Relaxed structures: amorphous Co59Y21B11Si9

A learned potential made each cell by melting and quenching, and DFT then relaxed it at 0 K.

A cell of the glass, with its volume free (B11Co58Si9Y21), relaxed in r2SCAN:
99
Lattice="11.2399 0 0 0 11.2399 0 0 0 11.2399" pbc="T T T"
Co 0.606 4.625 0.037
Co 7.946 4.139 0.232
Co 4.804 7.203 0.18
Co 5.315 4.856 0.287
Co 0.975 9.606 0.282
Co 5.404 9.645 0.34
Co 10.051 3.027 0.397
Co 10.431 6.937 0.427
Y 7.681 6.936 0.566
Co 1.04 2.129 0.753
Y 7.413 1.515 0.861
B 9.823 5.006 0.898
B 10.49 8.947 0.857
B 0.954 0.089 1.303
Co 8.581 9.52 1.339
Y 1.503 7.258 1.665
Co 2.184 4.553 1.826
Y 4.01 2.564 1.938
Co 3.98 6.035 2.006
Si 10.456 1.302 2.074
Co 5.166 8.064 2.336
Si 6.543 10.092 2.35
Y 3.302 10.226 2.351
Co 10.942 10.152 2.433
Si 9.813 7.95 2.544
Co 0.329 3.362 2.624
Co 10.699 5.736 2.599
Co 8.604 0.08 2.729
Co 1.413 1.099 2.957
Y 6.175 5.191 3.115
Co 7.425 7.915 3.148
Y 9.032 3.703 3.292
Co 3.539 4.78 3.907
Co 2.179 2.92 4.061
Co 1.231 5.125 4.06
Co 9.916 1.045 4.334
Co 8.985 6.612 4.258
B 5.829 7.642 4.281
Co 0.079 7.905 4.26
Co 3.35 0.865 4.441
Y 6.547 1.205 4.375
Co 5.374 9.571 4.359
Y 3.133 7.418 4.604
Y 8.634 9.555 4.798
Y 0.93 10.683 5.153
Co 10.793 5.817 5.36
Co 7 6.373 5.382
Co 3.539 10.081 5.659
B 2.608 2.219 5.805
Co 4.813 5.337 5.844
Co 6.691 4.001 5.879
Co 8.483 2.407 5.976
Co 4.567 2.661 6.022
Y 0.125 3.061 6.039
Co 2.695 4.282 6.145
Si 8.844 4.816 6.117
Co 0.873 7.428 6.351
Co 5.288 11.172 6.418
B 3.438 0.902 6.528
Co 9.875 0.633 6.564
B 1.093 5.508 6.845
Co 8.711 7.139 6.866
Y 5.609 8.167 6.867
Si 6.492 2.217 7.234
Co 2.577 8.578 7.227
Co 3 6.312 7.263
Y 10.486 9.176 7.624
Co 2.331 2.146 7.778
Co 10.427 5.552 7.782
Co 2.66 10.844 7.772
Y 7.557 10.916 7.958
Si 0.435 0.673 8.136
Co 4.669 1.142 8.276
Co 1.609 4.368 8.446
Y 4.376 4.08 8.541
Y 9.211 2.745 8.65
Y 7.274 5.499 8.677
Co 7.989 8.229 8.766
Co 4.682 9.893 8.978
B 9.513 6.955 9.094
Co 3.904 7.273 9.098
B 2.881 9.144 9.075
B 11.123 4.404 9.303
Co 1.072 9.852 9.304
Y 1.022 6.999 9.434
Co 6.749 2.088 9.461
Co 0.614 2.547 9.618
Si 5.969 8.196 9.736
Co 9.675 5.264 10.153
Si 5.559 0.315 10.256
Co 9.72 8.672 10.272
Y 2.632 0.465 10.371
Co 7.549 9.878 10.529
Co 4.661 2.445 10.636
B 6.305 3.54 10.593
Y 10.209 0.125 10.677
Si 2.528 3.379 10.704
Co 3.139 5.646 10.85
Co 3.167 8.765 11.007

A cell of the glass, with its volume free (B11Co60Si9Y21), relaxed in r2SCAN:
101
Lattice="11.2712 0 0 0 11.2712 0 0 0 11.2712" pbc="T T T"
Co 7.687 6.223 0.047
Co 9.283 10.819 0.195
Y 1.848 1.88 0.347
Y 4.655 5.46 0.324
Si 9.352 1.963 0.427
Co 6.82 1.038 0.458
Co 9.163 4.347 0.529
B 0.092 10.385 0.686
Co 11.016 5.89 0.771
Y 1.908 7.92 0.785
B 5.746 2.744 1.022
Y 9.315 8.268 1.034
Co 4.275 0.335 1.138
B 4.646 8.082 1.082
Si 1.759 4.686 1.327
B 7.364 4.853 1.374
Co 3.828 3.079 1.631
Co 10.79 0.649 1.719
Co 7.622 2.97 1.722
Co 1.787 10.605 1.936
Co 6.065 9.861 2.001
Co 5.77 4.225 2.49
B 10.652 6.465 2.627
Y 6.647 7.075 2.572
Co 5.603 1.702 2.666
Co 8.875 5.646 2.69
Co 3.86 9.847 2.681
Y 8.25 0.459 2.842
Y 10.631 3.523 2.797
Co 3.414 5.168 2.975
Co 4.087 7.435 3.017
Co 3.295 1.129 3.099
Co 1.258 6.353 3.051
Si 0.988 1.104 3.291
Co 2.108 3.217 3.362
Si 2.176 8.488 3.571
B 4.285 3.031 3.655
B 5.378 9.013 3.832
Y 10.927 9.676 3.759
Co 5.161 5.271 4.458
Co 2.239 10.681 4.528
Y 7.226 3.331 4.579
Co 10.429 6.503 4.597
Co 10.373 1.172 4.821
Si 1.426 4.899 4.826
Y 5.136 0.346 5.035
Co 8.029 6.091 4.959
Co 2.902 6.669 5.071
Y 7.871 8.894 5.098
Co 5.544 7.433 5.159
Co 3.845 8.987 5.208
Co 3.621 3.944 5.479
Co 1.613 8.507 5.843
Y 1.793 1.885 5.907
B 6.377 5.635 5.937
Co 8.346 1.186 6.052
Y 10.294 3.959 6.333
Co 0.782 10.642 6.372
Si 9.64 10.679 6.408
Co 10.666 8.591 6.495
Co 0.72 6.443 6.656
Co 9.397 6.713 6.71
Co 5.68 3.799 6.76
Co 3.225 10.809 6.912
Co 5.368 9.109 7.033
Co 1.928 4.489 7.07
Co 6.857 7.201 7.121
Co 7.013 10.695 7.084
Co 6.351 1.651 7.353
Co 7.599 5.085 7.414
Co 10.687 1.234 7.504
Y 4.25 6.116 7.471
Co 8.265 2.935 7.664
B 5.047 11.132 7.8
Y 3.772 2.566 8.415
Si 11.067 10.244 8.408
Co 1.589 0.49 8.584
Co 11.159 7.689 8.571
Y 2.478 8.852 8.559
Si 0.773 2.789 8.651
B 5.715 7.889 8.753
Y 8.395 8.593 8.906
Y 8.543 0.514 9.089
Y 9.595 5.505 9.347
Co 5.586 9.747 9.312
Co 9.844 2.798 9.444
Co 6.591 6.242 9.373
Co 5.907 0.708 9.488
Co 3.68 0.044 9.557
Y 1.613 5.505 9.64
Y 7 3.457 10.01
Co 4.193 7.518 10.086
Co 11.054 0.636 10.247
Co 11.042 9.273 10.385
B 11.085 7.339 10.537
Co 1.881 10.581 10.835
Co 4.68 1.993 10.875
Co 11.249 3.688 11.009
Co 6.265 8.095 11.121
Co 4.167 9.652 11.221
Si 7.109 10.154 11.154

A cell of the glass, with its volume free (B11Co58Si9Y21), relaxed in r2SCAN:
99
Lattice="11.2444 0 0 0 11.2444 0 0 0 11.2444" pbc="T T T"
Co 1.155 8.453 0.033
Y 5.129 3.231 0.076
B 0.268 10.31 0.279
Co 10.489 3.285 0.426
Co 9.717 5.649 0.515
Si 2.69 4.921 0.58
Co 2.278 10.631 0.661
Co 7.987 1.785 0.756
Co 4.777 9.425 0.866
Co 6.898 5.714 0.968
Co 8.636 7.566 1.091
Co 4.209 0.508 1.246
Co 10.244 9.113 1.46
Y 7.495 10.178 1.54
Co 0.547 4.822 1.625
Y 2.003 2.157 1.835
Co 4.539 5.331 1.945
Si 11.006 7.016 1.877
Co 5.886 7.643 1.89
Si 6.1 1.376 2.008
Y 2.769 7.512 2.011
Co 6.907 3.646 2.128
Y 10.422 0.741 2.17
Co 1.014 9.785 2.401
Co 2.543 4.58 2.889
B 6.284 5.475 2.892
Co 8.086 1.513 3.093
Y 9.412 4.164 3.1
Y 3.494 10.493 3.547
B 0.716 4.004 3.556
Co 10.741 8.619 3.747
Y 4.688 3.006 3.797
Co 0.587 6.085 3.848
Y 8.252 7.284 3.846
Co 5.525 6.982 4.018
Si 6.028 9.193 3.999
Co 5.909 0.299 4.163
B 0.081 2.575 4.402
Co 6.802 4.902 4.669
Si 1.548 8.131 4.743
Co 7.147 2.482 4.821
Co 1.994 3.14 4.829
Co 9.495 2.082 5.01
Y 3.413 5.864 5.004
Y 8.296 10.7 5.032
Y 0.49 10.891 5.185
Si 10.652 6.992 5.534
B 8.247 3.886 5.576
B 6.047 6.313 5.766
Co 6.543 8.247 6.057
Co 6.109 1.319 6.4
Co 0.69 1.942 6.384
Co 5.678 10.379 6.383
Y 10.73 4.211 6.505
Co 9.553 8.701 6.484
Co 1.469 6.48 6.662
Y 3.375 1.25 6.808
Co 2.39 3.941 6.938
Y 3.437 8.745 6.941
Y 5.401 4.036 7.042
Co 0.49 8.682 6.98
Co 7.968 2.719 7.164
Y 8.126 6.219 7.287
Co 5.259 6.718 7.514
Si 7.834 9.423 7.636
Y 9.716 0.613 8.042
Co 3.233 5.856 8.034
Co 10.915 6.691 8.025
Co 6.847 0.263 8.327
Co 5.812 8.813 8.439
Co 1.211 2.369 8.559
B 8.623 3.843 8.664
Co 4.571 10.895 8.74
Co 5.37 2.013 8.816
Co 1.076 5.007 8.864
Co 3.261 3.694 9.127
Si 1.693 7.554 9.094
Y 1.52 10.653 9.069
Co 10.328 3.021 9.337
Co 6.852 4.586 9.337
Co 9.768 5.307 9.448
Co 7.669 2.27 9.536
Y 9.962 8.478 9.804
Co 7.56 9.903 9.856
Co 3.338 8.958 10.047
Co 3.183 1.407 10.16
B 5.392 9.631 10.215
Si 7.884 6.367 10.298
Y 4.692 6.59 10.3
B 8.025 0.497 10.364
B 9.481 1.632 10.587
Co 1.414 3.461 10.647
Co 0.35 1.271 10.748
B 4.003 10.799 10.674
Co 5.963 0.491 10.756
Co 0.782 6.157 10.877
Co 9.738 10.945 10.944
Co 6.748 8.193 11.016
Co 8.271 3.927 11.183

A cell of the glass, with its volume free (B11Co60Si9Y21), relaxed in r2SCAN:
101
Lattice="11.3142 0 0 0 11.3142 0 0 0 11.3142" pbc="T T T"
Y 2.215 0.676 0.012
Co 8.671 4.445 0.122
Co 0.859 6.742 0.165
Y 5.628 10.617 0.174
Co 4.73 4.967 0.262
Si 10.003 6.287 0.336
Co 6.089 7.114 0.311
Co 10.03 2.778 0.913
Y 7.821 1.441 1.082
Co 4.81 2.162 1.132
Co 0.416 9.177 1.061
Co 6.686 4.144 1.293
Co 2.392 4.788 1.278
Co 10.833 0.316 1.53
B 2.946 2.889 1.458
Co 4.013 6.505 1.924
Y 8.357 8.731 1.897
Co 8.421 5.998 2.019
Co 1.004 2.378 2.065
Si 1.843 7.186 2.227
Co 10.774 7.452 2.31
Si 6.167 6.083 2.406
Y 11.14 4.765 2.538
B 6.107 2.764 2.641
Co 4.527 4.092 2.617
Si 5.316 0.746 2.806
B 2.365 3.675 3.033
Co 9.851 2.154 3.119
B 2.844 5.383 3.142
Co 10.756 9.876 3.089
Y 2.224 10.341 3.149
Co 3.208 1.805 3.208
Y 4.978 8.662 3.204
Co 6.871 10.601 3.648
Co 7.495 1.654 3.717
Si 9.148 11.313 3.776
Co 0.308 0.896 3.857
Y 7.81 4.328 4.033
Co 9.239 6.686 4.146
B 10.192 8.342 4.17
Co 0.841 7.915 4.27
Co 5.015 5.792 4.426
Co 2.909 6.953 4.395
Co 6.94 7.146 4.483
Co 1.195 2.91 4.616
Co 3.076 4.37 4.831
Co 8.516 9.293 4.777
Co 4.705 11.157 4.783
Y 5.134 2.7 5.151
Co 3.29 8.968 5.544
Y 0.401 5.526 5.6
B 4.769 7.423 5.644
Co 6.104 8.942 5.742
Y 11.31 10.029 5.832
Y 10.06 2.259 5.87
Y 2.356 0.969 6.136
Y 7.194 0.28 6.238
Co 9.697 7.786 6.279
B 2.274 3.776 6.471
Co 3.443 6.059 6.62
Co 1.613 7.695 6.684
B 7.949 8.92 6.653
Si 4.646 10.229 6.863
Y 6.885 6.461 7.259
Co 4.64 1.027 7.544
Co 0.606 3.522 7.503
Co 4.447 8.032 7.662
Co 2.495 9.58 7.82
Co 6.686 9.532 8.151
Y 4.623 3.839 8.259
Co 2.146 4.981 8.258
Co 8.75 8.133 8.414
Co 0.363 8.873 8.444
Y 9.514 10.689 8.408
Co 11.254 1.735 8.546
Co 6.576 1.878 8.519
Co 2.361 2.189 8.738
Y 10.811 6.27 8.738
Co 1.126 11.209 8.663
B 5.937 0.01 8.779
B 3.104 0.342 8.756
Y 8.768 3.155 9.044
Co 2.172 7.262 8.965
Co 4.368 10.209 9.134
Co 4.565 6.295 9.396
Si 5.717 8.21 9.654
Co 7.593 0.215 9.88
Co 4.574 1.39 9.895
Si 6.582 5.182 10.103
B 0.738 8.264 10.27
Co 8.15 6.772 10.408
Co 7.77 9.074 10.363
Si 2.699 5.583 10.473
Co 10.058 8.332 10.544
Co 0.188 10.264 10.471
Co 10.497 1.178 10.649
Co 6.188 2.97 10.588
Y 0.532 3.767 10.607
Co 3.329 3.251 10.757
Y 3.209 8.423 11.159
Co 9.341 10.517 11.189
